Relaxed structures from a DFT study of an O vacancy near the interface of SiO2 on Si0.5Ge0.5(001) strained to Si

They can include metastable forms and reference structures, such as a clean host or a free molecule. Learned potentials proposed many of the starting structures, and made any amorphous part.

A periodic cell (Ge88H12O137Si178), relaxed in HSE06:
415
Lattice="10.8886 10.8886 0 -10.8886 10.8886 0 0.5626 0.159 30.5215" pbc="T T T"
O -2.525 2.654 0.229
O -8.023 8.157 0.153
O -2.511 13.552 0.273
Si 1.851 7.209 0.555
Si 3.787 9.138 0.596
Si -6.948 9.312 0.64
Si 4.405 15.048 0.632
Si -6.478 15.056 0.638
Si 1.699 17.967 0.599
Si -1.729 9.092 0.749
Si -9.561 12.093 0.703
Si 1.332 12.068 0.708
Si -1.456 3.773 0.831
Si -3.375 7.334 0.783
Si -3.594 12.416 0.776
Si 7.273 12.411 0.765
Si -3.393 18.223 0.779
Si -1.753 19.991 0.751
Si -1.437 14.662 0.851
Si 2.836 5.452 1.868
Ge 0.178 8.218 1.947
Ge 5.579 8.193 1.929
Si 2.822 16.296 1.883
Si -2.584 5.471 2.013
Ge -5.259 8.219 1.95
Si 2.802 10.791 2.001
Si -8.076 10.86 2.02
Ge -5.177 13.668 2.046
Ge 5.708 13.667 2.043
Si -2.574 16.372 2.018
Ge 0.13 19.109 1.967
Ge 0.112 2.622 2.149
Si -2.585 10.81 2.127
Si 8.289 10.821 2.123
Ge 0.136 13.505 2.159
Ge -6.674 6.77 3.324
Ge 4.207 12.24 3.336
Si 1.542 4.092 3.353
Ge -1.156 6.776 3.411
Ge 4.218 6.758 3.353
Si -9.401 9.536 3.433
Ge -6.674 12.27 3.367
Si 1.551 14.961 3.384
Ge -1.174 17.673 3.439
Si -3.884 4.14 3.474
Si -3.997 9.546 3.48
Si 1.484 9.527 3.457
Si 6.861 9.544 3.452
Si -3.873 15.028 3.472
Ge -1.246 12.155 3.559
Ge 9.634 12.156 3.559
Ge 0.185 5.381 4.838
Si -8.014 8.171 4.756
Si -2.571 8.181 4.785
Si 2.873 8.163 4.773
Si 2.888 13.631 4.781
Si -8.01 13.661 4.779
Ge -5.317 16.305 4.85
Ge 0.185 16.27 4.843
Ge 5.56 16.316 4.836
Si -2.598 19.078 4.782
Si -2.572 2.756 4.855
Ge 0.148 10.803 4.939
Ge -5.348 10.892 4.865
Ge 5.533 10.886 4.859
Si -2.565 13.644 4.855
Ge 0.15 21.691 4.926
Si -1.221 4.063 6.245
Ge -3.904 6.812 6.22
Ge 1.569 6.79 6.226
Si -6.729 9.512 6.214
Si 4.159 9.511 6.221
Ge -9.336 12.265 6.221
Ge -3.919 12.269 6.249
Ge 1.555 12.259 6.232
Ge 6.963 12.265 6.244
Si -6.699 14.966 6.235
Si -1.219 14.953 6.248
Si 4.192 14.962 6.226
Ge -3.907 17.704 6.23
Ge 1.573 17.686 6.218
Si -1.279 9.478 6.27
Si -1.286 20.372 6.258
Si -2.575 5.4 7.619
Ge -5.311 8.207 7.624
Ge 0.145 8.157 7.636
Ge 5.574 8.207 7.632
Si 2.85 10.847 7.637
Si -8.039 10.851 7.627
Si 8.293 10.856 7.647
Ge -5.306 13.652 7.649
Ge 5.583 13.653 7.646
Si -2.573 16.29 7.622
Si 2.877 16.297 7.647
Ge 0.14 19.049 7.625
Ge 0.155 2.736 7.658
Si 2.877 5.41 7.656
Si -2.594 10.855 7.65
Ge 0.157 13.625 7.661
Ge -1.239 6.764 9.036
Si -3.94 9.537 9.049
Si 1.512 9.514 9.036
Si 6.951 9.538 9.049
Ge -6.704 12.245 9.018
Ge 4.186 12.248 9.019
Si -3.901 14.974 9.046
Si 1.549 14.959 9.05
Si 6.989 14.973 9.044
Ge -1.236 17.655 9.035
Si 1.51 20.406 9.027
Si 1.547 4.067 9.05
Ge 4.206 6.809 9.066
Ge -1.254 12.236 9.068
Ge 9.633 12.237 9.065
Ge 4.208 17.695 9.058
Si -2.593 8.164 10.399
Si 8.297 8.165 10.399
Ge -5.329 10.888 10.446
Ge 5.561 10.89 10.447
Si -8.004 13.627 10.449
Si 2.885 13.629 10.449
Si 2.847 19.094 10.447
Ge 0.154 5.38 10.451
Si 2.847 8.205 10.457
Ge 0.144 10.835 10.466
Si -2.59 13.641 10.473
Si 8.299 13.641 10.473
Ge -5.273 16.302 10.464
Ge 0.155 16.271 10.452
Ge 5.615 16.302 10.46
Ge 0.143 21.724 10.463
Si -1.29 9.481 11.808
Si 9.601 9.482 11.807
Si -6.727 9.574 11.844
Si 4.164 9.576 11.847
Ge -9.325 12.232 11.85
Si -1.229 4.069 11.873
Si 4.225 4.071 11.855
Ge -3.881 6.806 11.87
Ge 1.542 6.772 11.856
Ge 1.564 12.233 11.85
Ge -3.974 12.286 11.883
Ge 6.916 12.287 11.883
Si -1.229 14.958 11.872
Si 4.225 14.961 11.853
Ge -3.88 17.695 11.871
Ge 1.545 17.663 11.854
Ge 0.175 2.72 13.247
Ge 0.067 8.119 13.21
Ge -5.316 8.241 13.188
Ge 5.574 8.242 13.189
Si -2.66 10.798 13.174
Si 8.231 10.799 13.175
Ge 0.175 13.61 13.247
Ge 0.068 19.009 13.21
Si -2.543 5.411 13.286
Si 2.921 5.403 13.257
Si -8.021 10.883 13.323
Si 2.869 10.885 13.324
Si -2.543 16.3 13.287
Si 2.922 16.294 13.255
Ge -5.338 13.682 13.374
Ge 5.552 13.683 13.372
Ge -1.278 12.136 14.501
Ge 9.613 12.136 14.503
Si 1.592 4.059 14.636
Ge 4.263 6.852 14.626
Si 1.463 9.445 14.553
Si 1.593 14.95 14.634
Ge 4.264 17.741 14.626
Si 1.463 20.335 14.555
Si -3.98 9.533 14.654
Si 6.91 9.534 14.655
Si -3.871 15.033 14.732
Si 7.017 15.034 14.732
Ge -1.25 6.781 14.759
Ge -6.725 12.282 14.829
Ge 4.165 12.284 14.827
Ge -1.25 17.67 14.758
Si 0.053 10.722 15.861
Si 0.052 21.611 15.865
Si 2.803 8.171 15.974
Si -2.517 13.544 15.952
Si 8.372 13.545 15.951
Si 2.802 19.058 15.973
Ge 0.25 5.378 16.066
Ge -5.066 5.716 16.117
Ge 5.82 5.714 16.116
Si -2.64 8.235 16.076
Si 8.248 8.234 16.076
Ge 0.25 16.267 16.067
Si 3.005 2.991 16.221
Ge -5.268 10.876 16.17
Ge 5.622 10.879 16.169
Si 3.009 13.883 16.218
O 1.076 0.877 16.598
O 1.082 11.77 16.582
Si -0.812 3.613 17.222
Si -0.81 14.499 17.221
Si 4.23 4.6 17.349
Si 4.232 15.491 17.349
Si 1.829 6.573 17.382
Si -6.903 9.597 17.365
Si 3.987 9.602 17.364
Si 9.429 9.75 17.353
Si -1.457 9.751 17.353
Si -3.572 12.054 17.408
Si 7.317 12.056 17.408
Si 1.829 17.461 17.382
Si 0.793 2.009 17.721
O 2.285 2.66 17.711
Si 0.798 12.895 17.712
O 2.289 13.548 17.706
Ge -3.943 7.18 17.784
Ge 6.941 7.18 17.782
O 3.069 5.635 17.898
O -2.47 10.935 17.895
O 8.417 10.935 17.896
O 3.071 16.524 17.899
H -7.813 10.559 18.044
H 3.075 10.563 18.041
H -1.249 4.025 18.567
O -5.869 14.858 18.624
H -1.243 14.907 18.569
O 5.022 14.86 18.623
O 1.101 7.197 18.695
O -0.896 8.948 18.668
O -4.075 12.905 18.706
O 6.816 12.907 18.706
O 1.102 18.087 18.695
O -0.897 19.836 18.668
Si -5.546 8.553 18.904
Si 5.342 8.557 18.904
O 0.32 12.118 19.046
O 0.309 1.243 19.059
O -3.339 4.478 19.426
Si -0.248 7.671 19.434
Si -4.562 14.293 19.376
Si 6.327 14.294 19.378
O -3.339 15.365 19.417
Si -0.25 18.558 19.431
O -1.289 6.418 19.485
O -1.289 17.304 19.475
Si -2.867 6.025 19.667
O 5.942 9.85 19.741
O -4.953 9.852 19.735
Si -2.867 16.912 19.659
O -6.108 7.531 20.065
O 4.769 7.536 20.06
Si 0.041 1.259 20.647
Si 0.046 12.145 20.632
O 0.177 8.163 20.913
O -5.032 13.998 20.876
O 5.851 13.993 20.875
O 0.17 19.046 20.913
O -1.538 12.086 21.01
O 9.347 12.095 21.036
O 0.687 2.621 21.189
Si -5.234 10.416 21.231
Si 5.654 10.415 21.236
O -10.178 10.793 21.244
O 0.72 10.798 21.242
O 0.683 13.515 21.166
O -3.131 17.204 21.247
O -3.133 6.317 21.255
O -6.223 11.686 21.295
O 4.658 11.68 21.291
O -7.616 13.867 21.526
O 3.267 13.863 21.522
Si -6.298 7.682 21.67
Si 4.587 7.68 21.666
Si -6.158 13.239 21.74
Si 4.724 13.234 21.737
O -3.828 10.894 21.835
O 7.054 10.904 21.848
O 1.612 4.978 21.925
Si 0.068 9.456 21.873
O 1.609 15.872 21.901
Si 0.056 20.339 21.873
O 3.066 7.276 22.021
O 3.067 18.169 22.016
Si 1.801 3.359 22.082
O -5.938 9.215 22.067
O 4.952 9.21 22.069
O -1.511 9.725 22.13
O 9.365 9.72 22.124
Si -2.277 11.148 22.117
Si 8.606 11.147 22.133
Si 1.793 14.253 22.065
O -5.33 6.707 22.509
O 5.555 6.697 22.494
Si -3.843 6.116 22.701
Si -3.843 17.007 22.692
Si 2.346 6.087 22.842
Si 2.341 16.976 22.827
O -3.898 4.559 23.158
O -3.888 15.453 23.161
O 0.81 9.176 23.27
O -5.658 13.424 23.269
O 5.224 13.416 23.266
O 0.791 20.06 23.272
O 1.541 2.833 23.582
O 3.485 5.264 23.641
O -2.146 11.844 23.559
O 8.742 11.82 23.586
O 1.52 13.734 23.565
O 3.479 16.145 23.62
O 1.347 6.711 23.938
O -3.12 6.947 23.888
O 1.34 17.594 23.925
O -3.128 17.855 23.872
Si -4.671 14.392 24.112
Si 6.209 14.386 24.109
H 1.977 3.248 24.33
H 1.959 14.148 24.312
Si 0.694 8.092 24.455
Si 0.686 18.971 24.454
O -0.837 7.801 24.788
O -0.842 18.672 24.801
Si -2.786 12.097 25.009
Si 8.103 12.102 25.032
O -3.671 13.449 24.954
O 7.212 13.448 24.953
Si 3.932 5.12 25.173
Si -2.26 7.234 25.227
O -5.546 15.24 25.178
O 5.33 15.232 25.173
Si 3.922 16.007 25.153
Si -2.277 18.122 25.221
O -3.686 10.806 25.443
O 7.206 10.82 25.492
O 2.752 4.223 25.834
O 1.421 8.65 25.766
O 2.737 15.112 25.811
O 4.061 17.458 25.828
O 1.416 19.53 25.761
O 4.063 6.569 25.856
O -1.551 12.338 26.022
O 9.335 12.37 26.041
O -2.123 16.717 26.026
O -2.081 5.843 26.05
O -2.919 8.371 26.182
O 7.955 8.366 26.183
O -5.432 8.817 26.23
O 5.442 8.829 26.221
Si -3.994 9.555 26.435
H -8.025 10.61 26.41
H 2.864 10.62 26.413
Si 6.884 9.552 26.456
O 0.798 2.683 26.69
O 0.79 13.557 26.677
Si -6.324 7.646 26.925
Si 4.56 7.663 26.936
Si -8.716 9.433 26.946
Si 2.17 9.446 26.951
Si 2.067 3.569 27.142
Si -0.709 13.121 27.146
Si 2.059 14.452 27.119
Si -0.698 2.248 27.167
O -1.461 3.64 27.528
Si -1.838 5.223 27.526
O -1.491 14.507 27.488
Si -1.877 16.086 27.496
O -7.618 8.385 27.562
O 3.266 8.401 27.584
O -7.716 13.515 27.84
O 3.175 13.531 27.822
O -3.97 10.178 27.935
O 5.409 14.992 27.945
O -5.548 15.054 27.935
O -5.46 6.798 28.012
O 5.428 6.846 28.043
O 6.885 10.136 27.972
O 1.67 4.761 28.142
O 1.098 9.939 28.061
O 1.645 15.647 28.107
O 1.095 20.817 28.052
O -0.62 6.069 28.217
O -0.663 16.926 28.194
O -3.217 5.396 28.347
O 5.35 12.294 28.341
O -5.47 12.364 28.299
O -3.247 16.265 28.328
O -0.528 12.06 28.365
O 10.375 12.063 28.375
Si -6.281 13.736 28.541
Si 4.605 13.71 28.545
Si 6.084 16.324 28.603
Si -4.826 16.351 28.607
Si -4.707 11.124 29.02
Si 0.663 5.582 29.098
Si 0.129 10.749 29.071
Si 11.034 10.746 29.073
Si 6.097 11.043 29.06
Si 0.608 16.419 29.067
O -0.977 9.731 29.687
O 9.919 9.74 29.694
O 1.54 6.768 29.775
O 5.009 10.092 29.811
O -5.773 10.222 29.84
O 1.439 17.598 29.794
H -3.11 7.265 29.876
H -3.097 18.133 29.868
O -3.611 11.786 29.994
O 7.173 11.715 30.06
O -6.471 14.072 30.113
O 4.397 14.073 30.109
O 0.021 15.372 30.133
H 2.497 2.236 30.224
O 0.049 4.561 30.18
H 2.514 13.083 30.224
O -5.084 16.28 30.21
O 5.802 16.269 30.205
O -9.916 11.193 30.382
O 0.939 11.199 30.389
